Relaxed crystal structures

Cs2BiInBr6 (I4/m), relaxed in r2SCAN+rVV10:
{"group": "I4/m", "cell": {"a": 8.144, "c": 11.871}, "sites": [["Cs", "4d", 0, 0.5, 0.25], ["Bi", "2a", 0, 0, 0], ["In", "2b", 0, 0, 0.5], ["Br", "4e", 0, 0, 0.242], ["Br", "8h", 0.1856, 0.2974, 0]]}

Cs2BiInBr6 (R-3), relaxed in r2SCAN+rVV10:
{"group": "R-3", "cell": {"a": 8.39, "c": 19.368}, "sites": [["Cs", "6c", 0, 0, 0.2507], ["Bi", "3a", 0, 0, 0], ["In", "3b", 0, 0, 0.5], ["Br", "18f", 0.016, 0.4497, 0.7502]]}

Rb2BiInBr6 (I4/m), relaxed in r2SCAN+rVV10:
{"group": "I4/m", "cell": {"a": 8.023, "c": 11.842}, "sites": [["Rb", "4d", 0, 0.5, 0.25], ["Bi", "2a", 0, 0, 0], ["In", "2b", 0, 0, 0.5], ["Br", "4e", 0, 0, 0.2423], ["Br", "8h", 0.1631, 0.3161, 0]]}

Cs2TlBiBr6 (P4/m), relaxed in r2SCAN+rVV10:
{"group": "P4/m", "cell": {"a": 8.172, "c": 6.012}, "sites": [["Cs", "2f", 0, 0.5, 0.5], ["Bi", "1a", 0, 0, 0], ["Tl", "1c", 0.5, 0.5, 0], ["Br", "1b", 0, 0, 0.5], ["Br", "1d", 0.5, 0.5, 0.5], ["Br", "4j", 0.1676, 0.3008, 0]]}

Rb2BiInBr6 (P-1), relaxed in r2SCAN+rVV10:
{"group": "P-1", "cell": {"a": 8.376, "b": 7.777, "c": 8.25, "alpha": 120.58, "beta": 119.87, "gamma": 88.86}, "sites": [["Rb", "2i", 0.2295, 0.7425, 0.5037], ["Bi", "1a", 0, 0, 0], ["In", "1e", 0.5, 0.5, 0], ["Br", "2i", 0.1859, 0.7007, 0.0439], ["Br", "2i", 0.1823, 0.2605, 0.4841], ["Br", "2i", 0.3251, 0.1938, 0.0513]]}
